Relaxed structures: NaBGeO4

Films of NaBGeO4 with (100) faces were cut to different thicknesses. Each has the bulk's composition, and bare surfaces. Indices refer to the conventional cell of the ordered crystal (I-4). The in-plane lattice was held at the bulk's, and all atoms relaxed.

NaBGeO4 (I-4), relaxed in HSE06:
{"group": "I-4", "cell": {"a": 4.81, "c": 6.931}, "sites": [["B", "2d", 0, 0.5, 0.75], ["Ge", "2b", 0, 0, 0.5], ["Na", "2a", 0, 0, 0], ["O", "8g", 0.1303, 0.7223, 0.6352]]}

The (100) surface of NaBGeO4 (I-4), 4.8 Å film, relaxed in HSE06:
14
Lattice="4.81 0 0 0 6.929 0 0 0 17.5515" pbc="T T F"
Na 2.444 3.402 6.933
O 0.143 3.022 7.606
O 0.536 0.543 7.721
O 3.163 1.429 7.729
O 2.543 5.389 7.919
B 4.548 1.662 8.143
Ge 2.128 0.142 8.256
Ge 0.277 3.607 9.295
B 2.667 5.127 9.409
O 4.672 1.925 9.632
O 1.869 4.008 9.83
O 4.052 4.894 9.823
O 2.262 6.486 9.946
Na 4.771 6.867 10.619

The (100) surface of NaBGeO4 (I-4), 4.8 Å film, relaxed in PBEsol:
14
Lattice="4.8233 0 0 0 6.9043 0 0 0 17.5515" pbc="T T F"
Na 2.437 3.396 6.919
O 0.147 3.019 7.583
O 0.523 0.523 7.692
O 3.165 1.437 7.705
O 2.547 5.357 7.93
B 4.558 1.654 8.128
Ge 2.124 0.148 8.261
Ge 0.288 3.601 9.29
B 2.677 5.106 9.423
O 4.688 1.905 9.622
O 4.07 4.889 9.846
O 1.889 3.976 9.859
O 2.265 6.472 9.968
Na 4.798 6.848 10.632

The (100) surface of NaBGeO4 (I-4), 4.8 Å film, relaxed in r2SCAN:
14
Lattice="4.8103 0 0 0 6.8904 0 0 0 17.5515" pbc="T T F"
Na 2.444 3.392 6.916
O 0.147 3.009 7.591
O 0.513 0.519 7.717
O 3.143 1.434 7.728
O 2.545 5.356 7.921
B 4.535 1.648 8.138
Ge 2.111 0.145 8.265
Ge 0.294 3.59 9.286
B 2.68 5.093 9.414
O 4.671 1.911 9.631
O 1.893 3.964 9.835
O 4.072 4.879 9.824
O 2.258 6.454 9.96
Na 4.771 6.838 10.635

The (100) surface of NaBGeO4 (I-4), 7.2 Å film, relaxed in HSE06:
21
Lattice="4.81 0 0 0 6.929 0 0 0 19.9631" pbc="T T F"
O 3.181 1.308 7.248
Na 0.943 4.788 7.533
O 0.598 0.501 7.6
B 4.492 1.527 7.639
O 0.038 2.764 8.109
Ge 2.158 0.746 8.569
O 2.56 5.957 8.771
O 1.221 4.27 9.762
O 3.568 1.353 9.934
O 1.242 1.353 10.029
Ge 0 2.944 9.982
B 2.405 5.021 9.982
Na 0 6.236 9.982
O 3.589 4.27 10.201
O 2.25 5.957 11.192
Ge 2.652 0.746 11.394
O 4.772 2.764 11.855
B 0.318 1.527 12.324
O 4.212 0.501 12.363
Na 3.867 4.788 12.43
O 1.629 1.308 12.715

The (100) surface of NaBGeO4 (I-4), 7.2 Å film, relaxed in PBEsol:
21
Lattice="4.8233 0 0 0 6.9043 0 0 0 19.9631" pbc="T T F"
O 3.197 1.292 7.212
Na 0.941 4.793 7.519
O 0.602 0.475 7.598
B 4.509 1.511 7.629
O 0.046 2.756 8.093
Ge 2.177 0.753 8.563
O 2.596 5.931 8.761
O 1.224 4.264 9.734
O 3.583 1.346 9.913
O 1.24 1.346 10.05
Ge 0 2.938 9.982
B 2.412 5.011 9.982
Na 0 6.222 9.982
O 3.6 4.264 10.229
O 2.227 5.931 11.202
Ge 2.647 0.753 11.4
O 4.777 2.756 11.87
B 0.314 1.511 12.334
O 4.221 0.475 12.365
Na 3.883 4.793 12.444
O 1.626 1.292 12.751

The (100) surface of NaBGeO4 (I-4), 7.2 Å film, relaxed in r2SCAN:
21
Lattice="4.8103 0 0 0 6.8904 0 0 0 19.9631" pbc="T T F"
O 3.177 1.3 7.231
Na 0.93 4.784 7.529
O 0.593 0.48 7.602
B 4.49 1.515 7.629
O 0.039 2.749 8.101
Ge 2.16 0.747 8.565
O 2.578 5.924 8.765
O 1.221 4.244 9.75
O 3.57 1.344 9.925
O 1.24 1.344 10.038
Ge 0 2.924 9.982
B 2.405 4.989 9.982
Na 0 6.205 9.982
O 3.589 4.244 10.213
O 2.232 5.924 11.198
Ge 2.65 0.747 11.398
O 4.771 2.749 11.862
B 0.32 1.515 12.334
O 4.217 0.48 12.362
Na 3.881 4.784 12.434
O 1.633 1.3 12.732

The (100) surface of NaBGeO4 (I-4), 9.6 Å film, relaxed in HSE06:
28
Lattice="4.81 0 0 0 6.929 0 0 0 22.3747" pbc="T T F"
O 0.641 2.712 6.571
O 3.985 0.775 6.777
B 0.375 1.537 7.008
Na 1.825 4.411 7.081
O 1.23 0.772 7.897
Ge 2.94 0.702 8.153
O 2.973 5.988 8.881
O 3.762 1.916 9.191
O 1.14 4.345 9.321
B 2.338 5.127 9.947
Ge 4.672 3.264 9.956
Na 0.093 6.766 9.985
O 3.343 4.25 10.495
O 1.793 5.937 11.044
O 0.612 2.472 11.331
O 3.872 0.785 11.879
B 0.067 1.662 12.428
Na 2.312 3.302 12.389
Ge 2.544 6.729 12.419
O 1.265 0.88 13.054
O 3.453 5.381 13.184
O 4.242 2.524 13.494
Ge 4.275 4.167 14.222
O 1.175 4.237 14.478
Na 0.58 0.946 15.294
B 2.03 5.002 15.367
O 3.231 4.24 15.597
O 1.764 6.176 15.804

The (100) surface of NaBGeO4 (I-4), 9.6 Å film, relaxed in PBEsol:
28
Lattice="4.8233 0 0 0 6.9043 0 0 0 22.3747" pbc="T T F"
O 0.534 2.828 6.714
O 3.903 0.869 6.781
B 0.282 1.615 7.085
Na 2.246 4.102 7.158
O 1.137 0.799 7.942
Ge 2.868 0.709 8.174
O 2.962 5.958 8.866
O 3.666 1.935 9.24
O 1.194 4.298 9.305
Ge 4.703 3.246 9.946
B 2.341 5.095 9.953
Na 0.047 6.704 9.994
O 3.406 4.281 10.518
O 1.768 5.891 11.052
O 0.644 2.439 11.322
O 3.829 0.829 11.857
B 0.07 1.643 12.421
Na 2.364 3.252 12.381
Ge 2.532 6.698 12.429
O 1.218 0.846 13.07
O 3.569 5.388 13.135
O 4.273 2.506 13.508
Ge 4.367 4.162 14.2
O 1.275 4.251 14.432
Na 0.165 0.649 15.217
B 2.13 5.067 15.289
O 3.332 4.321 15.594
O 1.877 6.28 15.661

The (100) surface of NaBGeO4 (I-4), 9.6 Å film, relaxed in r2SCAN:
28
Lattice="4.8103 0 0 0 6.8904 0 0 0 22.3747" pbc="T T F"
O 0.619 2.734 6.624
O 3.936 0.808 6.779
B 0.335 1.55 7.035
Na 1.97 4.33 7.116
O 1.18 0.756 7.92
Ge 2.9 0.704 8.164
O 2.969 5.948 8.879
O 3.715 1.912 9.213
O 1.149 4.312 9.312
Ge 4.673 3.243 9.953
B 2.334 5.091 9.957
Na 0.077 6.713 9.972
O 3.355 4.236 10.516
O 1.774 5.897 11.052
O 0.631 2.452 11.323
O 3.86 0.791 11.858
B 0.072 1.646 12.418
Na 2.328 3.268 12.403
Ge 2.542 6.689 12.421
O 1.257 0.866 13.063
O 3.5 5.357 13.162
O 4.247 2.502 13.495
Ge 4.316 4.149 14.21
O 1.225 4.201 14.455
Na 0.436 0.885 15.259
B 2.07 4.995 15.34
O 3.28 4.253 15.596
O 1.786 6.179 15.75

The (100) surface of NaBGeO4 (I-4), 12.1 Å film, relaxed in HSE06:
35
Lattice="4.81 0 0 0 6.929 0 0 0 24.7864" pbc="T T F"
O 0.585 2.789 6.579
O 3.964 0.835 6.822
B 0.34 1.619 7.046
Na 2.212 4.12 7.112
O 1.204 0.903 7.975
Ge 2.915 0.767 8.195
O 2.953 6.06 8.915
O 3.704 2.067 9.161
O 1.263 4.285 9.326
Ge 4.732 3.287 9.979
B 2.372 5.139 9.967
Na 0.098 6.715 9.955
O 3.482 4.381 10.534
O 1.758 5.858 11.084
O 0.63 2.441 11.339
O 3.756 0.801 11.769
B 0 1.614 12.393
Na 2.405 3.48 12.393
Ge 2.405 6.828 12.393
O 1.054 0.801 13.018
O 4.18 2.441 13.447
O 3.052 5.858 13.702
O 1.328 4.381 14.253
Ge 0.078 3.287 14.808
B 2.438 5.139 14.819
Na 4.712 6.715 14.831
O 3.547 4.285 15.461
O 1.106 2.067 15.626
O 1.857 6.06 15.871
Ge 1.895 0.767 16.591
O 3.606 0.903 16.811
B 4.47 1.619 17.74
Na 2.598 4.12 17.675
O 0.846 0.835 17.965
O 4.225 2.789 18.207

The (100) surface of NaBGeO4 (I-4), 12.1 Å film, relaxed in PBEsol:
35
Lattice="4.8233 0 0 0 6.9043 0 0 0 24.7864" pbc="T T F"
O 0.557 2.853 6.673
O 3.902 0.912 6.82
B 0.284 1.664 7.102
Na 2.409 3.949 7.161
O 1.127 0.884 8.012
Ge 2.864 0.773 8.216
O 2.954 6.025 8.904
O 3.615 2.115 9.182
O 1.289 4.257 9.319
Na 0.074 6.645 9.942
Ge 4.75 3.275 9.983
B 2.375 5.115 9.974
O 3.517 4.401 10.566
O 1.737 5.827 11.087
O 0.654 2.411 11.34
O 3.772 0.789 11.74
B 0 1.591 12.393
Na 2.412 3.466 12.393
Ge 2.412 6.801 12.393
O 1.051 0.789 13.047
O 4.17 2.411 13.446
O 3.087 5.827 13.7
O 1.306 4.401 14.22
Ge 0.074 3.275 14.803
B 2.449 5.115 14.812
Na 4.749 6.645 14.844
O 3.534 4.257 15.468
O 1.209 2.115 15.604
O 1.87 6.025 15.882
Ge 1.96 0.773 16.571
O 3.696 0.884 16.774
Na 2.414 3.949 17.626
B 4.54 1.664 17.684
O 0.922 0.912 17.967
O 4.266 2.853 18.113

The (100) surface of NaBGeO4 (I-4), 12.1 Å film, relaxed in r2SCAN:
35
Lattice="4.8103 0 0 0 6.8904 0 0 0 24.7864" pbc="T T F"
O 0.554 2.842 6.663
O 3.905 0.896 6.835
B 0.293 1.656 7.092
Na 2.383 3.975 7.157
O 1.147 0.902 8.01
Ge 2.869 0.774 8.222
O 2.943 6.025 8.917
O 3.636 2.092 9.186
O 1.286 4.239 9.327
Na 0.084 6.643 9.943
Ge 4.739 3.266 9.987
B 2.371 5.102 9.979
O 3.511 4.383 10.559
O 1.738 5.81 11.093
O 0.647 2.408 11.341
O 3.759 0.779 11.749
B 0 1.585 12.393
Na 2.405 3.467 12.393
Ge 2.405 6.781 12.393
O 1.051 0.779 13.038
O 4.164 2.408 13.445
O 3.073 5.81 13.694
O 1.3 4.383 14.228
Ge 0.071 3.266 14.799
B 2.439 5.102 14.807
Na 4.726 6.643 14.843
O 3.524 4.239 15.459
O 1.174 2.092 15.6
O 1.867 6.025 15.869
Ge 1.941 0.774 16.564
O 3.663 0.902 16.776
Na 2.427 3.975 17.629
B 4.517 1.656 17.694
O 0.905 0.896 17.952
O 4.256 2.842 18.124
